Relaxed structures from a DFT study of the rock-salt TaC(001) / fcc Rh(111) junction

They can include metastable forms and reference structures, such as a clean host or a free molecule. Learned potentials proposed many of the starting structures, and made any amorphous part.

The stack (15 C, 25 Rh and 15 Ta atoms), relaxed in r2SCAN under constraints:
55
Lattice="4.5583 0 0 -2.2792 6.7057 0 0 0 33" pbc="T T F"
C 0 0 6.5
Ta 2.279 0 6.5
Ta 0 2.235 6.5
C 2.279 2.235 6.5
C 0 4.47 6.5
Ta 2.279 4.47 6.5
Ta 0 0 8.722
C 2.279 0 8.722
C 0 2.235 8.722
Ta 2.279 2.235 8.722
Ta 0 4.47 8.722
C 2.279 4.47 8.722
C 4.555 0.003 10.949
Ta -0.005 2.235 10.912
C 2.273 2.235 10.944
C -0.004 4.467 10.949
Ta 2.276 4.476 10.922
Ta -0.003 6.699 10.922
C -0.011 2.234 13.13
Ta 2.275 2.234 13.141
Ta -0.007 4.488 13.15
C 2.269 4.473 13.162
C -0.011 6.7 13.162
Ta 2.272 6.686 13.15
Ta -0.026 2.234 15.286
C 2.296 2.233 15.33
Ta 2.231 0.013 15.353
C 4.536 0.016 15.432
C -0.022 4.451 15.429
Ta 2.232 4.455 15.352
Rh 2.659 2.238 17.349
Rh 0.391 0.799 17.449
Rh 0.39 3.676 17.447
Rh 2.7 4.929 17.842
Rh 0.422 6.252 17.842
Rh 1.184 2.238 19.764
Rh 3.477 0.921 19.874
Rh -1.081 3.556 19.875
Rh 1.198 4.897 19.962
Rh -1.081 6.285 19.963
Rh 1.955 0.915 22.105
Rh -0.327 2.24 22.075
Rh 1.955 3.564 22.106
Rh -0.321 4.914 22.119
Rh 1.958 6.27 22.118
Rh 0.418 0.898 24.289
Rh 2.697 2.239 24.289
Rh 0.418 3.58 24.289
Rh 2.697 4.921 24.289
Rh 0.418 6.262 24.289
Rh 3.447 0.898 26.497
Rh 1.167 2.239 26.497
Rh -1.112 3.58 26.497
Rh 1.167 4.921 26.497
Rh -1.112 6.262 26.497

The stack (15 C, 25 Rh and 15 Ta atoms), relaxed in r2SCAN under constraints:
55
Lattice="4.5583 0 0 -2.2792 6.7057 0 0 0 33" pbc="T T F"
C 0 0 6.5
Ta 2.279 0 6.5
Ta 0 2.235 6.5
C 2.279 2.235 6.5
C 0 4.47 6.5
Ta 2.279 4.47 6.5
Ta 0 0 8.722
C 2.279 0 8.722
C 0 2.235 8.722
Ta 2.279 2.235 8.722
Ta 0 4.47 8.722
C 2.279 4.47 8.722
Ta -0.005 2.235 10.911
C 2.275 2.235 10.943
Ta 2.277 4.475 10.922
Ta -0.002 6.701 10.922
C 4.556 0.002 10.951
C -0.002 4.468 10.951
C -0.011 2.235 13.131
Ta 2.277 2.236 13.14
Ta -0.003 4.491 13.151
C 2.271 4.475 13.164
C -0.009 6.702 13.164
Ta 2.276 6.685 13.151
Ta -0.025 2.236 15.286
C 2.29 2.236 15.319
Ta 2.242 0.016 15.363
C 4.539 0.017 15.427
C -0.02 4.454 15.427
Ta 2.242 4.456 15.363
Rh 2.641 2.235 17.335
Rh 0.378 0.781 17.431
Rh 0.379 3.689 17.432
Rh 2.675 4.922 17.864
Rh 0.396 6.253 17.863
Rh -0.373 2.236 19.754
Rh 1.899 0.923 19.875
Rh 1.899 3.549 19.876
Rh -0.349 4.894 19.995
Rh 1.93 6.284 19.994
Rh 0.386 0.907 22.116
Rh 2.667 2.237 22.095
Rh 0.386 3.567 22.116
Rh 2.663 4.915 22.149
Rh 0.384 6.266 22.15
Rh 3.412 0.897 24.305
Rh 1.133 2.238 24.305
Rh -1.146 3.579 24.305
Rh 1.133 4.92 24.305
Rh -1.146 6.261 24.305
Rh 1.883 0.897 26.514
Rh -0.396 2.238 26.514
Rh 1.883 3.579 26.514
Rh -0.396 4.92 26.514
Rh 1.883 6.261 26.514

The stack (15 C, 24 Rh and 15 Ta atoms), relaxed in r2SCAN under constraints:
54
Lattice="4.5583 0 0 -2.2792 6.7057 0 0 0 33" pbc="T T F"
C 0 0 6.5
Ta 2.279 0 6.5
Ta 0 2.235 6.5
C 2.279 2.235 6.5
C 0 4.47 6.5
Ta 2.279 4.47 6.5
Ta 0 0 8.722
C 2.279 0 8.722
C 0 2.235 8.722
Ta 2.279 2.235 8.722
Ta 0 4.47 8.722
C 2.279 4.47 8.722
C 0.002 -0.001 10.944
Ta 2.283 0.01 10.915
Ta 0.001 2.235 10.932
C 0.002 4.471 10.944
Ta 2.282 4.461 10.915
C 2.281 2.235 10.96
Ta 0 0.021 13.141
Ta 0 4.449 13.14
C 2.28 4.471 13.121
C 0.001 6.705 13.121
C 0.004 2.235 13.216
Ta 2.271 2.235 13.186
C -0.015 4.478 15.322
Ta 2.309 4.49 15.269
Ta 0.03 6.684 15.269
C 2.264 6.697 15.321
Ta 0.006 2.234 15.401
C 2.306 2.235 15.588
Rh -0.359 4.807 17.31
Rh 1.92 6.368 17.309
Rh 1.875 1.019 17.543
Rh 1.874 3.449 17.543
Rh 2.655 4.918 19.613
Rh 0.375 6.257 19.613
Rh 0.36 0.892 19.654
Rh 2.687 2.235 19.714
Rh 0.36 3.577 19.653
Rh 1.121 4.919 21.849
Rh -1.158 6.258 21.85
Rh 3.401 0.889 21.871
Rh 1.122 2.236 21.873
Rh -1.157 3.583 21.872
Rh 1.873 0.895 24.047
Rh -0.406 2.236 24.047
Rh 1.873 3.577 24.047
Rh -0.406 4.918 24.047
Rh 1.873 6.26 24.047
Rh 0.344 0.895 26.255
Rh 2.623 2.236 26.255
Rh 0.344 3.577 26.255
Rh 2.623 4.918 26.255
Rh 0.344 6.26 26.255

One of the parted halves (15 C and 15 Ta atoms), relaxed in r2SCAN with the first 12 atoms held:
30
Lattice="4.5583 0 0 -2.2792 6.7057 0 0 0 33" pbc="T T F"
C 0 0 6.5
Ta 2.279 0 6.5
Ta 0 2.235 6.5
C 2.279 2.235 6.5
C 0 4.47 6.5
Ta 2.279 4.47 6.5
Ta 0 0 8.722
C 2.279 0 8.722
C 0 2.235 8.722
Ta 2.279 2.235 8.722
Ta 0 4.47 8.722
C 2.279 4.47 8.722
C 0.001 0.001 10.937
C 2.28 2.235 10.938
C 0.001 4.471 10.938
Ta 2.28 0 10.967
Ta 0.001 2.235 10.967
Ta 2.28 4.471 10.967
C 2.28 0.001 13.176
C 0.002 2.234 13.175
Ta 2.28 2.238 13.155
Ta 0.001 4.47 13.155
C 2.28 4.471 13.174
Ta -2.278 6.704 13.155
Ta 2.28 0.001 15.257
Ta 0.001 2.235 15.257
Ta 2.28 4.471 15.257
C 0.001 0.001 15.447
C 2.28 2.235 15.448
C 0.001 4.471 15.448

One of the parted halves (25 Rh atoms), relaxed in r2SCAN with the first 10 atoms held:
25
Lattice="4.5583 0 0 -2.2792 6.7057 0 0 0 33" pbc="T T F"
Rh 0.418 0.898 24.289
Rh 2.697 2.239 24.289
Rh 0.418 3.58 24.289
Rh 2.697 4.921 24.289
Rh 0.418 6.262 24.289
Rh 3.447 0.898 26.497
Rh 1.167 2.239 26.497
Rh -1.112 3.58 26.497
Rh 1.167 4.921 26.497
Rh -1.112 6.262 26.497
Rh 0.448 0.898 17.717
Rh 2.728 2.237 17.717
Rh 0.45 3.58 17.717
Rh 2.727 4.921 17.718
Rh 0.45 6.261 17.718
Rh 3.477 0.897 19.886
Rh 1.198 2.238 19.885
Rh -1.081 3.578 19.887
Rh 1.198 4.919 19.886
Rh -1.082 6.261 19.886
Rh 1.947 0.897 22.089
Rh -0.332 2.238 22.089
Rh 1.947 3.58 22.09
Rh -0.332 4.92 22.09
Rh 1.948 6.262 22.09
